Relaxed structures: P63/mmc WSe2(0001) on Pmc21 ScAlN2(010) [wurtzite (10-10)]

7 cells of WSe2(0001) on 4 of ScAlN2(010), with [11-20] along [100]; the film is strained by +4.0% and −4.5% in the plane and +0.7% along its normal. The learned potential PET-MAD placed the film on the substrate, for up to three pairs of terminations. DFT then relaxed up to 6 Å on each side of the interface, with the rest of the substrate held and the rest of the film rigid, and the same atoms of each slab alone.

The interface (32 Al, 64 N, 32 Sc, 56 Se and 28 W atoms), relaxed in r2SCAN+rVV10:
212
Lattice="3.3217 0 0 0 19.7355 0 0 0 60.48" pbc="T T F"
N 3.315 2.862 6.578
Sc 3.316 4.903 6.553
N 3.315 7.796 6.578
Sc 3.316 9.837 6.553
N 3.315 12.73 6.578
Sc 3.316 14.771 6.553
N 3.315 17.664 6.578
Sc 3.316 19.705 6.553
Al 1.654 2.433 7.415
Al 1.654 7.367 7.415
Al 1.654 12.3 7.415
Al 1.654 17.234 7.415
N 1.654 0.511 7.56
N 1.654 5.445 7.56
N 1.654 10.379 7.56
N 1.654 15.313 7.56
N 1.655 2.97 9.229
N 1.655 7.904 9.229
N 1.655 12.838 9.229
N 1.655 17.772 9.229
Al 1.656 4.844 9.349
Al 1.656 9.778 9.349
Al 1.656 14.712 9.349
Al 1.656 19.646 9.349
N 3.317 0.309 10.254
Sc 3.318 2.473 10.301
N 3.317 5.243 10.254
Sc 3.318 7.407 10.301
N 3.317 10.177 10.254
Sc 3.318 12.341 10.301
N 3.317 15.11 10.254
Sc 3.318 17.274 10.301
Sc 0 0.003 12.371
N 0 2.775 12.418
Sc 0 4.937 12.371
N 0 7.709 12.418
Sc 0 9.871 12.371
N 0 12.643 12.418
Sc 0 14.805 12.371
N 0 17.576 12.418
Al 1.661 2.375 13.346
Al 1.661 7.309 13.346
Al 1.661 12.243 13.346
Al 1.661 17.177 13.346
N 1.661 0.497 13.465
N 1.661 5.431 13.465
N 1.661 10.364 13.465
N 1.661 15.298 13.465
N 1.661 2.964 15.117
N 1.661 7.898 15.117
N 1.661 12.831 15.117
N 1.661 17.765 15.117
Al 1.661 4.842 15.236
Al 1.661 9.776 15.236
Al 1.661 14.71 15.236
Al 1.661 19.644 15.236
N 0 0.308 16.163
Sc 0 2.47 16.211
N 0 5.242 16.163
Sc 0 7.404 16.211
N 0 10.176 16.163
Sc 0 12.338 16.211
N 0 15.11 16.163
Sc 0 17.272 16.211
Sc 0 0.003 18.286
N 0 2.775 18.334
Sc 0 4.937 18.286
N 0 7.709 18.334
Sc 0 9.871 18.286
N 0 12.643 18.334
Sc 0 14.805 18.286
N 0 17.576 18.334
Al 1.661 2.375 19.261
Al 1.661 7.309 19.261
Al 1.661 12.243 19.261
Al 1.661 17.177 19.261
N 1.661 0.497 19.38
N 1.661 5.431 19.38
N 1.661 10.364 19.38
N 1.661 15.298 19.38
N 1.661 2.964 21.032
N 1.661 7.898 21.032
N 1.661 12.831 21.032
N 1.661 17.765 21.032
Al 1.661 4.842 21.151
Al 1.661 9.776 21.151
Al 1.661 14.71 21.151
Al 1.661 19.644 21.151
N 0 0.308 22.078
Sc 0 2.47 22.126
N 0 5.242 22.078
Sc 0 7.404 22.126
N 0 10.176 22.078
Sc 0 12.338 22.126
N 0 15.11 22.078
Sc 0 17.272 22.126
N 3.315 2.787 24.238
Sc 0 4.941 24.193
N 0.005 7.723 24.245
Sc 0.009 9.882 24.198
Sc 3.321 14.801 24.198
N 3.316 17.573 24.246
Sc 3.313 19.731 24.193
N 0.007 12.643 24.259
Al 1.653 2.375 25.145
Al 1.666 7.314 25.156
Al 1.669 12.243 25.187
Al 1.655 17.168 25.164
N 1.65 0.502 25.256
N 1.661 5.44 25.263
N 1.671 10.364 25.277
N 1.659 15.288 25.274
N 1.652 2.976 26.93
N 1.652 17.784 26.946
N 1.671 7.894 26.957
N 1.672 12.827 26.995
Al 1.657 4.885 27.063
Al 1.677 9.809 27.074
Al 1.66 14.75 27.082
Al 1.644 19.695 27.062
N 3.301 0.411 27.886
N 3.318 5.315 27.902
N 0.019 10.25 27.9
N 3.319 15.228 27.887
Sc 3.306 2.467 27.964
Sc 0.01 7.371 27.989
Sc 0.009 12.285 28.042
Sc 3.304 17.265 27.987
Se 0.116 8.4 30.743
Se 1.994 11.27 30.71
Se 0.586 14.077 30.706
Se 1.083 0.005 30.781
Se 2.979 2.788 30.82
Se 1.544 5.62 30.765
Se 2.489 16.921 30.773
W 1.828 9.385 32.374
W 0.388 12.2 32.406
W 2.301 14.994 32.387
W 0.885 17.864 32.449
W 2.791 0.895 32.482
W 1.369 3.768 32.458
W 3.248 6.538 32.458
Se 2.982 2.811 34.118
Se 1.542 5.633 34.139
Se 0.12 8.469 34.061
Se 1.999 11.254 34.06
Se 0.589 14.075 34.068
Se 2.493 16.871 34.079
Se 1.08 19.705 34.155
Se 1.386 1.868 37.424
Se 3.284 4.687 37.424
Se 1.861 7.506 37.424
Se 0.437 10.326 37.424
Se 2.335 13.145 37.424
Se 0.912 15.964 37.424
Se 2.81 18.784 37.424
W 2.997 0.931 39.095
W 1.573 3.75 39.095
W 0.15 6.569 39.095
W 2.048 9.389 39.095
W 0.624 12.208 39.095
W 2.523 15.028 39.095
W 1.099 17.847 39.095
Se 1.386 1.868 40.765
Se 3.284 4.688 40.765
Se 1.861 7.507 40.765
Se 0.437 10.326 40.765
Se 2.336 13.146 40.765
Se 0.912 15.965 40.765
Se 2.81 18.784 40.765
Se 3.001 0.93 44.019
Se 1.578 3.749 44.019
Se 0.154 6.569 44.019
Se 2.052 9.388 44.019
Se 0.629 12.207 44.019
Se 2.527 15.027 44.019
Se 1.103 17.846 44.019
W 1.39 1.867 45.688
W 3.288 4.686 45.688
W 1.865 7.505 45.688
W 0.441 10.325 45.688
W 2.339 13.144 45.688
W 0.916 15.964 45.688
W 2.814 18.783 45.688
Se 3 0.929 47.357
Se 1.577 3.748 47.357
Se 0.153 6.568 47.357
Se 2.051 9.387 47.357
Se 0.628 12.206 47.357
Se 2.526 15.026 47.357
Se 1.102 17.845 47.357
Se 1.365 1.831 50.702
Se 3.263 4.651 50.702
Se 1.839 7.47 50.702
Se 0.416 10.289 50.702
Se 2.314 13.109 50.702
Se 0.89 15.928 50.702
Se 2.788 18.747 50.702
W 2.978 0.895 52.366
W 1.554 3.714 52.366
W 0.13 6.534 52.366
W 2.029 9.353 52.366
W 0.605 12.172 52.366
W 2.503 14.992 52.366
W 1.079 17.811 52.366
Se 1.37 1.833 54.034
Se 3.268 4.652 54.034
Se 1.845 7.472 54.034
Se 0.421 10.291 54.034
Se 2.319 13.11 54.034
Se 0.896 15.93 54.034
Se 2.794 18.749 54.034

The strained slab of P63/mmc WSe2(0001) alone (56 Se and 28 W atoms), relaxed in r2SCAN+rVV10:
84
Lattice="3.3217 0 0 0 19.7355 0 0 0 38.4" pbc="T T F"
Se 2.937 2.801 7.578
Se 1.514 5.62 7.578
Se 0.09 8.44 7.577
Se 1.988 11.259 7.577
Se 0.565 14.079 7.577
Se 2.463 16.898 7.578
Se 1.039 19.717 7.578
W 2.749 0.92 9.244
W 1.326 3.739 9.244
W 3.224 6.558 9.243
W 1.8 9.378 9.243
W 0.377 12.197 9.243
W 2.275 15.017 9.243
W 0.851 17.836 9.244
Se 2.937 2.801 10.909
Se 1.514 5.621 10.908
Se 0.09 8.44 10.908
Se 1.989 11.259 10.908
Se 0.565 14.079 10.908
Se 2.463 16.897 10.909
Se 1.039 19.717 10.909
Se 1.293 1.855 14.169
Se 3.191 4.674 14.169
Se 1.767 7.494 14.169
Se 0.344 10.313 14.169
Se 2.242 13.132 14.169
Se 0.818 15.952 14.169
Se 2.716 18.771 14.169
W 2.904 0.918 15.84
W 1.48 3.737 15.84
W 0.056 6.557 15.84
W 1.954 9.376 15.84
W 0.531 12.195 15.84
W 2.429 15.015 15.84
W 1.006 17.834 15.84
Se 1.293 1.856 17.51
Se 3.191 4.675 17.51
Se 1.767 7.494 17.51
Se 0.344 10.314 17.51
Se 2.242 13.133 17.51
Se 0.818 15.952 17.51
Se 2.717 18.772 17.51
Se 2.908 0.917 20.764
Se 1.484 3.736 20.764
Se 0.06 6.556 20.764
Se 1.959 9.375 20.764
Se 0.535 12.195 20.764
Se 2.433 15.014 20.764
Se 1.01 17.833 20.764
W 1.297 1.854 22.433
W 3.195 4.673 22.433
W 1.771 7.493 22.433
W 0.348 10.312 22.433
W 2.246 13.132 22.433
W 0.822 15.951 22.433
W 2.72 18.77 22.433
Se 2.907 0.916 24.102
Se 1.483 3.736 24.102
Se 0.06 6.555 24.102
Se 1.958 9.374 24.102
Se 0.534 12.194 24.102
Se 2.432 15.013 24.102
Se 1.009 17.832 24.102
Se 1.271 1.819 27.447
Se 3.169 4.638 27.447
Se 1.746 7.457 27.447
Se 0.322 10.277 27.447
Se 2.22 13.096 27.447
Se 0.797 15.915 27.447
Se 2.695 18.735 27.447
W 2.884 0.882 29.111
W 1.46 3.702 29.111
W 0.037 6.521 29.111
W 1.935 9.34 29.111
W 0.511 12.16 29.111
W 2.409 14.979 29.111
W 0.986 17.798 29.111
Se 1.276 1.82 30.779
Se 3.175 4.639 30.779
Se 1.751 7.459 30.779
Se 0.327 10.278 30.779
Se 2.226 13.098 30.779
Se 0.802 15.917 30.779
Se 2.7 18.736 30.779
